Relaxed surfaces of Fe6Ga2Al (P-3m1)

Miller indices refer to the conventional cell with roughly a = 4.1 Å, c = 15.1 Å. A slab's termination, or an adsorbate's site, needn't be the most stable one. Unless it was free, the lattice is the bulk crystal's, which may come from another functional.

A (0001) slab (4 Al, 24 Fe and 8 Ga atoms, net moment 61.2 μB), relaxed in r2SCAN with the first 14 atoms held:
36
Lattice="4.1062 0 0 0 7.1122 0 0 0 29.4125" pbc="T T F"
Fe 0 0 12.173
Fe 2.053 3.556 12.173
Ga 0 2.371 13.12
Ga 2.053 5.927 13.12
Fe 2.053 1.185 13.781
Fe 0 4.741 13.781
Fe 0 0 14.706
Fe 2.053 3.556 14.706
Fe 0 2.371 15.631
Fe 2.053 5.927 15.631
Ga 2.053 1.185 16.292
Ga 0 4.741 16.292
Fe 0 0 17.239
Fe 2.053 3.556 17.239
Fe 0 0.003 7.375
Ga 2.053 5.712 7.733
Ga 0 2.449 8.001
Fe 2.053 1.032 8.62
Fe 0 4.843 8.675
Fe 2.053 3.536 9.547
Fe 0 7.111 9.765
Fe 2.053 5.888 10.442
Fe 0 2.394 10.517
Al 2.053 1.165 11.171
Al 0 4.745 11.182
Al 0 2.391 18.242
Al 2.053 5.923 18.231
Fe 2.053 1.162 18.896
Fe 0 4.78 18.97
Fe 2.053 3.557 19.647
Fe 0 0.02 19.866
Fe 2.053 5.825 20.737
Fe 0 2.524 20.793
Ga 2.053 1.107 21.412
Ga 0 4.956 21.68
Fe 2.053 3.553 22.038

A (0001) slab (2 Al, 12 Fe and 4 Ga atoms, net moment 30.1 μB), relaxed in r2SCAN with the first 6 atoms held:
18
Lattice="4.1062 0 0 -2.0531 3.5561 0 0 0 28.401" pbc="T T F"
Ga 0 2.371 12.109
Fe 2.053 1.185 12.77
Fe 0 0 13.695
Fe 0 2.371 14.62
Ga 2.053 1.185 15.281
Fe 0 0 16.228
Ga 0 2.371 7.095
Fe 2.053 1.185 7.651
Fe 0 0 8.66
Fe 0 2.371 9.561
Al 2.053 1.185 10.184
Fe 0 0 11.167
Al 0 2.371 17.254
Fe 2.053 1.185 17.92
Fe 0 0 18.691
Fe 0 2.371 19.84
Ga 2.053 1.185 20.547
Fe 0 0 21.051

A (11-20) slab (10 Al, 60 Fe and 20 Ga atoms, net moment 154.3 μB), relaxed in r2SCAN:
90
Lattice="7.1122 0 0 0 15.2725 0 0 0 22.3525" pbc="T T F"
Ga 4.908 1.32 6.739
Ga 4.895 6.357 6.725
Ga 2.218 8.916 6.725
Ga 2.205 13.953 6.739
Al 2.223 3.801 6.782
Al 4.889 11.472 6.782
Fe 2.417 1.21 7.081
Fe 4.732 3.835 7.082
Fe 2.404 6.384 7.087
Fe 4.708 8.888 7.087
Fe 2.38 11.438 7.082
Fe 4.696 14.062 7.081
Fe 0 0 7.26
Fe 0.005 2.545 7.341
Fe 7.103 5.088 7.276
Fe 0 7.636 7.281
Fe 0.009 10.184 7.276
Fe 7.107 12.727 7.341
Fe 3.554 2.543 8.888
Fe 3.556 7.636 8.925
Fe 3.559 12.729 8.888
Fe 3.556 0 8.993
Fe 3.536 5.069 8.991
Fe 3.576 10.203 8.991
Fe 5.861 1.087 9.077
Fe 1.229 4.002 9.081
Fe 5.834 6.199 9.064
Fe 1.278 9.073 9.064
Fe 5.883 11.271 9.081
Fe 1.251 14.185 9.077
Ga 1.203 6.494 9.228
Ga 5.909 8.779 9.228
Ga 1.233 1.427 9.251
Al 5.868 3.684 9.254
Al 1.244 11.588 9.254
Ga 5.88 13.846 9.251
Fe 0 0 11.176
Fe 2.514 0.679 11.176
Ga 4.693 1.824 11.176
Fe 7.107 2.545 11.176
Al 2.404 3.302 11.176
Fe 4.582 4.409 11.176
Fe 7.102 5.085 11.176
Fe 2.493 5.805 11.176
Ga 4.707 6.87 11.176
Fe 0 7.636 11.176
Ga 2.405 8.402 11.176
Fe 4.619 9.468 11.176
Fe 0.01 10.188 11.176
Fe 2.531 10.863 11.176
Al 4.708 11.97 11.176
Fe 0.005 12.727 11.176
Ga 2.419 13.449 11.176
Fe 4.598 14.594 11.176
Ga 1.233 1.427 13.102
Al 5.868 3.684 13.098
Ga 1.203 6.494 13.124
Ga 5.909 8.779 13.124
Al 1.244 11.588 13.098
Ga 5.88 13.846 13.102
Fe 5.861 1.087 13.276
Fe 1.229 4.002 13.271
Fe 5.834 6.199 13.289
Fe 1.278 9.073 13.289
Fe 5.883 11.271 13.271
Fe 1.251 14.185 13.276
Fe 3.556 0 13.36
Fe 3.536 5.069 13.361
Fe 3.556 7.636 13.427
Fe 3.576 10.203 13.361
Fe 3.554 2.543 13.465
Fe 3.559 12.729 13.465
Fe 0.005 2.545 15.011
Fe 7.107 12.727 15.011
Fe 0 0 15.092
Fe 7.103 5.088 15.077
Fe 0 7.636 15.072
Fe 0.009 10.184 15.077
Fe 2.417 1.21 15.272
Fe 4.732 3.835 15.27
Fe 2.404 6.384 15.266
Fe 4.708 8.888 15.266
Fe 2.38 11.438 15.27
Fe 4.696 14.062 15.272
Ga 4.908 1.32 15.613
Al 2.223 3.801 15.57
Ga 4.895 6.357 15.628
Ga 2.218 8.916 15.628
Al 4.889 11.472 15.57
Ga 2.205 13.953 15.613

A (01-16) slab (10 Al, 60 Fe and 20 Ga atoms, net moment 155.3 μB), relaxed in r2SCAN:
90
Lattice="4.1062 0 0 0 26.2394 0 0 0 22.6845" pbc="T T F"
Ga 2.053 3.243 6.555
Ga 2.053 20.342 6.598
Al 2.053 23.436 6.71
Ga 2.053 6.052 6.787
Ga 2.053 14.814 7.027
Fe 0 2.044 7.186
Fe 0 10.265 7.155
Al 2.053 11.644 7.163
Fe 2.053 26.137 7.216
Fe 0 4.564 7.259
Fe 0 13.306 7.267
Fe 2.053 17.65 7.293
Fe 0 19.228 7.303
Fe 0 21.84 7.256
Fe 2.053 8.83 7.371
Fe 0 7.157 7.552
Fe 0 16.139 7.573
Fe 0 24.375 7.678
Fe 2.053 21.764 8.679
Al 0 0.238 8.895
Fe 2.053 1.672 8.897
Fe 2.053 4.324 8.957
Ga 0 8.914 9.205
Fe 2.053 13.172 9.157
Fe 2.053 19.136 9.189
Fe 2.053 24.71 9.21
Fe 2.053 7.245 9.253
Fe 2.053 10.263 9.342
Fe 0 11.718 9.279
Fe 2.053 16.192 9.308
Ga 0 17.81 9.339
Fe 0 2.979 9.387
Fe 0 20.436 9.449
Ga 0 5.63 9.526
Al 0 14.507 9.458
Ga 0 22.914 9.63
Fe 0 24.935 10.842
Fe 0 1.33 11.182
Al 2.053 2.877 11.164
Fe 0 7.357 11.203
Ga 2.053 11.79 11.243
Fe 0 16.186 11.15
Ga 2.053 20.562 11.223
Fe 0 10.228 11.342
Fe 2.053 14.654 11.321
Fe 2.053 23.348 11.342
Fe 2.053 5.802 11.363
Ga 2.053 8.666 11.442
Fe 0 4.27 11.534
Fe 0 13.099 11.482
Al 2.053 17.579 11.521
Fe 0 19.126 11.502
Ga 2.053 26.133 11.462
Fe 0 21.761 11.843
Ga 0 23.781 13.054
Fe 0 0.02 13.235
Al 0 5.949 13.227
Ga 0 14.826 13.158
Ga 0 2.646 13.346
Fe 2.053 10.193 13.342
Fe 0 17.477 13.297
Fe 2.053 4.264 13.377
Fe 0 8.738 13.405
Fe 2.053 13.211 13.432
Fe 2.053 1.32 13.496
Fe 2.053 7.284 13.527
Ga 0 11.542 13.48
Fe 2.053 21.985 13.474
Fe 2.053 16.132 13.727
Fe 2.053 18.784 13.788
Al 0 20.218 13.789
Fe 2.053 24.932 14.005
Fe 0 22.32 15.006
Fe 0 4.317 15.112
Fe 0 13.299 15.133
Fe 2.053 11.626 15.313
Fe 0 1.228 15.382
Fe 2.053 2.806 15.391
Fe 0 7.15 15.417
Fe 0 15.892 15.426
Fe 0 24.855 15.428
Al 2.053 8.812 15.522
Fe 0 10.191 15.53
Fe 0 18.412 15.498
Fe 2.053 20.559 15.469
Ga 2.053 5.642 15.657
Ga 2.053 14.405 15.897
Al 2.053 23.26 15.974
Ga 2.053 0.114 16.086
Ga 2.053 17.213 16.13

A (10-10) slab (6 Al, 36 Fe and 12 Ga atoms, net moment 92.7 μB), relaxed in r2SCAN:
54
Lattice="4.1062 0 0 0 15.2725 0 0 0 23.623" pbc="T T F"
Ga 0 5.974 6.841
Ga 0 0.935 6.904
Al 0 11.104 6.916
Fe 0 13.682 7.034
Fe 0 3.463 7.072
Fe 0 8.486 7.053
Fe 2.053 12.372 8.011
Fe 2.053 2.184 8.067
Fe 2.053 7.265 8.072
Fe 2.053 9.796 8.22
Fe 2.053 14.863 8.22
Fe 2.053 4.658 8.257
Fe 0 0.613 9.344
Fe 0 5.749 9.3
Fe 0 10.805 9.339
Ga 0 8.329 9.443
Ga 0 13.371 9.425
Al 0 3.218 9.472
Ga 2.053 1.455 10.545
Ga 2.053 6.498 10.537
Al 2.053 11.613 10.512
Fe 2.053 4.021 10.691
Fe 2.053 9.098 10.682
Fe 2.053 14.217 10.663
Fe 0 0 11.811
Fe 0 2.534 11.838
Fe 0 5.067 11.805
Fe 0 7.636 11.811
Fe 0 10.205 11.818
Fe 0 12.739 11.785
Fe 2.053 6.175 12.941
Fe 2.053 11.252 12.932
Fe 2.053 1.056 12.96
Al 2.053 3.66 13.111
Ga 2.053 8.775 13.086
Ga 2.053 13.818 13.078
Ga 0 1.901 14.198
Ga 0 6.944 14.18
Al 0 12.054 14.151
Fe 0 4.467 14.284
Fe 0 9.524 14.323
Fe 0 14.659 14.279
Fe 2.053 0.409 15.403
Fe 2.053 5.477 15.403
Fe 2.053 10.614 15.366
Fe 2.053 2.9 15.612
Fe 2.053 8.007 15.551
Fe 2.053 13.088 15.556
Fe 0 1.59 16.589
Fe 0 6.786 16.57
Fe 0 11.81 16.551
Al 0 4.168 16.707
Ga 0 14.337 16.719
Ga 0 9.299 16.782
